Relaxed structures from a DFT study of Ni(CO) adsorbed on Ni/Si-terminated NiSi(010) (axes b < a < c)

They can include metastable forms and reference structures, such as a clean host or a free molecule. Learned potentials proposed many of the starting structures, and made any amorphous part.

A slab (CNi41OSi40), relaxed in rev-vdW-DF2 with the first 32 atoms held:
83
Lattice="11.2008 0 0 -5.6004 10.3126 0 0 0 22.5" pbc="T T F"
Ni 1.742 0.04 6
Ni 7.342 0.04 6
Si -0.473 0.931 6
Si 5.128 0.931 6
Ni 1.058 2.618 6
Ni 6.659 2.618 6
Si 3.273 3.509 6
Si 8.873 3.509 6
Ni 1.742 5.196 6
Ni 7.343 5.196 6
Si -0.473 6.087 6
Si 5.128 6.087 6
Ni 1.058 7.774 6
Ni 6.659 7.774 6
Si -2.328 8.666 6
Si 3.273 8.666 6
Si 2.328 1.647 7.682
Si 7.928 1.647 7.682
Ni -1.058 2.538 7.682
Ni 4.542 2.538 7.682
Si 0.473 4.225 7.682
Si 6.073 4.225 7.682
Ni -1.742 5.117 7.682
Ni 3.858 5.117 7.682
Si -3.273 6.803 7.682
Si 2.328 6.803 7.682
Ni -1.058 7.695 7.682
Ni 4.542 7.695 7.682
Si 0.473 9.382 7.682
Si 6.073 9.382 7.682
Ni -1.742 10.273 7.682
Ni 3.858 10.273 7.682
Ni 1.741 0.052 9.345
Ni 7.359 0.054 9.336
Si 5.149 0.934 9.331
Si 3.248 3.518 9.339
Si -2.354 8.675 9.318
Si 3.266 8.678 9.348
Si -0.479 0.956 9.364
Ni 1.046 2.628 9.358
Ni 6.668 2.632 9.371
Si 8.889 3.522 9.379
Ni 1.734 5.212 9.383
Ni 7.346 5.198 9.381
Si -0.473 6.066 9.38
Si 5.124 6.103 9.357
Ni 1.055 7.784 9.356
Ni 6.655 7.783 9.35
Si 2.347 1.631 11.021
Si 7.917 1.611 11.049
Ni 4.513 2.521 10.974
Si 0.47 4.181 11.041
Si 6 4.241 11.017
Ni 3.831 5.141 11.024
Si -3.245 6.817 11.028
Ni -1.062 7.725 10.965
Ni 4.518 7.725 11.018
Si 0.477 9.407 11.008
Si 6.092 9.372 11.029
Ni -1.717 10.256 10.992
Ni 3.893 10.287 11.047
Ni -1.096 2.524 11.101
Ni -1.724 5.116 11.113
Si 2.321 6.826 11.065
Ni 6.529 2.623 12.522
Ni 7.247 5.276 12.545
Ni 1.806 0.042 12.575
Ni 7.31 0.073 12.603
Ni 1.139 2.607 12.625
Ni 1.706 5.216 12.584
Ni 6.673 7.807 12.57
Ni 1.095 7.89 12.589
Si 5.136 0.848 12.697
Si -0.314 0.852 12.679
Si 3.247 3.489 12.651
Si 8.567 3.469 12.664
Si 5.13 6.12 12.685
Si -0.461 6.337 12.74
Si -2.356 8.594 12.715
Si 3.24 8.684 12.713
Ni -0.633 4.18 13.245
C -0.458 3.803 14.959
O -0.321 3.575 16.078

A slab (CNi41OSi40), relaxed in rev-vdW-DF2 with the first 32 atoms held:
83
Lattice="11.2008 0 0 -5.6004 10.3126 0 0 0 22.5" pbc="T T F"
Ni 1.742 0.04 6
Ni 7.342 0.04 6
Si -0.473 0.931 6
Si 5.128 0.931 6
Ni 1.058 2.618 6
Ni 6.659 2.618 6
Si 3.273 3.509 6
Si 8.873 3.509 6
Ni 1.742 5.196 6
Ni 7.343 5.196 6
Si -0.473 6.087 6
Si 5.128 6.087 6
Ni 1.058 7.774 6
Ni 6.659 7.774 6
Si -2.328 8.666 6
Si 3.273 8.666 6
Si 2.328 1.647 7.682
Si 7.928 1.647 7.682
Ni -1.058 2.538 7.682
Ni 4.542 2.538 7.682
Si 0.473 4.225 7.682
Si 6.073 4.225 7.682
Ni -1.742 5.117 7.682
Ni 3.858 5.117 7.682
Si -3.273 6.803 7.682
Si 2.328 6.803 7.682
Ni -1.058 7.695 7.682
Ni 4.542 7.695 7.682
Si 0.473 9.382 7.682
Si 6.073 9.382 7.682
Ni -1.742 10.273 7.682
Ni 3.858 10.273 7.682
Ni 1.759 0.054 9.336
Ni 7.342 0.052 9.345
Si -0.451 0.934 9.331
Si 8.849 3.518 9.339
Si -2.335 8.678 9.348
Si 3.247 8.675 9.319
Si 5.122 0.956 9.363
Ni 1.068 2.632 9.371
Ni 6.646 2.628 9.357
Si 3.288 3.522 9.379
Ni 1.746 5.198 9.381
Ni 7.334 5.212 9.383
Si -0.476 6.103 9.357
Si 5.127 6.066 9.38
Ni 1.055 7.783 9.351
Ni 6.655 7.783 9.356
Si 2.317 1.612 11.049
Si 7.948 1.631 11.021
Ni -1.087 2.521 10.973
Si 0.4 4.241 11.017
Si 6.071 4.18 11.041
Ni -1.768 5.141 11.024
Si 2.355 6.816 11.029
Ni -1.082 7.725 11.018
Ni 4.539 7.724 10.966
Si 0.492 9.372 11.029
Si 6.077 9.406 11.008
Ni -1.707 10.287 11.047
Ni 3.884 10.257 10.991
Ni 4.505 2.523 11.101
Ni 3.878 5.115 11.115
Si -3.279 6.826 11.064
Ni 0.929 2.623 12.523
Ni 1.647 5.276 12.546
Ni 7.407 0.042 12.575
Ni 1.71 0.073 12.602
Ni 6.741 2.606 12.626
Ni 7.308 5.216 12.582
Ni 1.073 7.807 12.57
Ni 6.696 7.889 12.589
Si 10.736 0.848 12.697
Si 5.287 0.851 12.678
Si 2.967 3.468 12.669
Si 8.849 3.488 12.651
Si -0.47 6.12 12.685
Si 5.141 6.337 12.742
Si 3.244 8.594 12.714
Si -2.36 8.685 12.713
Ni 4.97 4.179 13.242
C 5.191 3.781 14.946
O 5.363 3.539 16.057

A slab (CNi41OSi40), relaxed in rev-vdW-DF2 with the first 32 atoms held:
83
Lattice="11.2008 0 0 -5.6004 10.3126 0 0 0 22.5" pbc="T T F"
Ni 1.742 0.04 6
Ni 7.342 0.04 6
Si -0.473 0.931 6
Si 5.128 0.931 6
Ni 1.058 2.618 6
Ni 6.659 2.618 6
Si 3.273 3.509 6
Si 8.873 3.509 6
Ni 1.742 5.196 6
Ni 7.343 5.196 6
Si -0.473 6.087 6
Si 5.128 6.087 6
Ni 1.058 7.774 6
Ni 6.659 7.774 6
Si -2.328 8.666 6
Si 3.273 8.666 6
Si 2.328 1.647 7.682
Si 7.928 1.647 7.682
Ni -1.058 2.538 7.682
Ni 4.542 2.538 7.682
Si 0.473 4.225 7.682
Si 6.073 4.225 7.682
Ni -1.742 5.117 7.682
Ni 3.858 5.117 7.682
Si -3.273 6.803 7.682
Si 2.328 6.803 7.682
Ni -1.058 7.695 7.682
Ni 4.542 7.695 7.682
Si 0.473 9.382 7.682
Si 6.073 9.382 7.682
Ni -1.742 10.273 7.682
Ni 3.858 10.273 7.682
Ni 1.045 2.63 9.344
Ni 6.65 2.607 9.318
Si 3.249 3.538 9.338
Si 8.851 3.517 9.323
Si -0.457 6.095 9.347
Si -2.349 8.677 9.341
Ni 7.336 0.04 9.381
Ni 1.732 0.055 9.37
Si -0.475 0.913 9.374
Si 5.116 0.923 9.351
Ni 1.759 5.224 9.358
Ni 7.341 5.211 9.367
Si 5.116 6.093 9.372
Ni 1.071 7.79 9.398
Ni 6.646 7.78 9.357
Si 3.279 8.684 9.371
Si 7.934 1.667 11.029
Ni 4.503 2.549 10.956
Ni -1.073 2.551 10.975
Si 0.466 4.231 11.005
Si 6.083 4.16 10.967
Ni -1.72 5.09 11.013
Si -3.249 6.801 11.03
Ni -1.089 7.684 11.001
Ni 4.511 7.669 11.026
Si 0.385 9.417 11.032
Si 6.073 9.351 11.032
Ni -1.788 10.3 11.039
Si 2.301 1.669 11.052
Ni 3.912 5.127 11.123
Si 2.358 6.788 11.079
Ni 3.862 10.29 11.094
Ni 7.39 5.153 12.507
Ni 0.951 7.795 12.508
Ni 1.686 0.088 12.595
Ni 7.188 0.168 12.567
Ni 1.095 2.728 12.595
Ni 6.645 2.666 12.581
Ni 1.729 5.204 12.574
Si -2.432 8.649 12.629
Si 5.053 1.015 12.72
Si 8.842 3.412 12.733
Si 3.263 3.465 12.716
Si -0.417 6.01 12.668
Ni 6.653 7.698 12.66
Si 2.959 8.717 12.669
Si -0.492 1.199 12.806
Si 5.289 5.819 12.793
Ni 4.979 9.321 13.193
C 5.199 7.683 13.925
O 4.677 6.591 14.369

A slab (CNi41OSi40), relaxed in rev-vdW-DF2 with the first 32 atoms held:
83
Lattice="11.2008 0 0 -5.6004 10.3126 0 0 0 22.5" pbc="T T F"
Ni 1.742 0.04 6
Ni 7.342 0.04 6
Si -0.473 0.931 6
Si 5.128 0.931 6
Ni 1.058 2.618 6
Ni 6.659 2.618 6
Si 3.273 3.509 6
Si 8.873 3.509 6
Ni 1.742 5.196 6
Ni 7.343 5.196 6
Si -0.473 6.087 6
Si 5.128 6.087 6
Ni 1.058 7.774 6
Ni 6.659 7.774 6
Si -2.328 8.666 6
Si 3.273 8.666 6
Si 2.328 1.647 7.682
Si 7.928 1.647 7.682
Ni -1.058 2.538 7.682
Ni 4.542 2.538 7.682
Si 0.473 4.225 7.682
Si 6.073 4.225 7.682
Ni -1.742 5.117 7.682
Ni 3.858 5.117 7.682
Si -3.273 6.803 7.682
Si 2.328 6.803 7.682
Ni -1.058 7.695 7.682
Ni 4.542 7.695 7.682
Si 0.473 9.382 7.682
Si 6.073 9.382 7.682
Ni -1.742 10.273 7.682
Ni 3.858 10.273 7.682
Ni 1.759 0.054 9.335
Ni 7.342 0.052 9.345
Si -0.451 0.934 9.331
Si 8.848 3.518 9.339
Si -2.335 8.678 9.348
Si 3.247 8.675 9.319
Si 5.121 0.956 9.364
Ni 1.067 2.632 9.371
Ni 6.646 2.628 9.357
Si 3.288 3.522 9.379
Ni 1.746 5.199 9.381
Ni 7.334 5.212 9.383
Si -0.477 6.103 9.357
Si 5.127 6.066 9.38
Ni 1.055 7.783 9.35
Ni 6.656 7.784 9.356
Si 2.316 1.611 11.049
Si 7.947 1.631 11.021
Ni -1.088 2.52 10.973
Si 0.399 4.241 11.016
Si 6.071 4.18 11.042
Ni -1.769 5.141 11.024
Si 2.355 6.817 11.028
Ni -1.082 7.725 11.018
Ni 4.538 7.725 10.966
Si 0.492 9.373 11.029
Si 6.077 9.407 11.008
Ni -1.707 10.288 11.047
Ni 3.883 10.257 10.992
Ni 4.504 2.524 11.101
Ni 3.877 5.116 11.113
Si -3.279 6.826 11.065
Ni 0.929 2.623 12.521
Ni 1.646 5.276 12.544
Ni 7.406 0.043 12.575
Ni 1.709 0.073 12.603
Ni 6.74 2.607 12.626
Ni 7.307 5.216 12.584
Ni 1.073 7.808 12.57
Ni 6.695 7.89 12.589
Si 10.736 0.848 12.697
Si 5.286 0.853 12.679
Si 2.966 3.469 12.662
Si 8.848 3.489 12.652
Si -0.471 6.121 12.685
Si 5.142 6.335 12.739
Si 3.244 8.595 12.715
Si -2.36 8.685 12.713
Ni 4.967 4.179 13.244
C 5.124 3.808 14.961
O 5.246 3.585 16.082
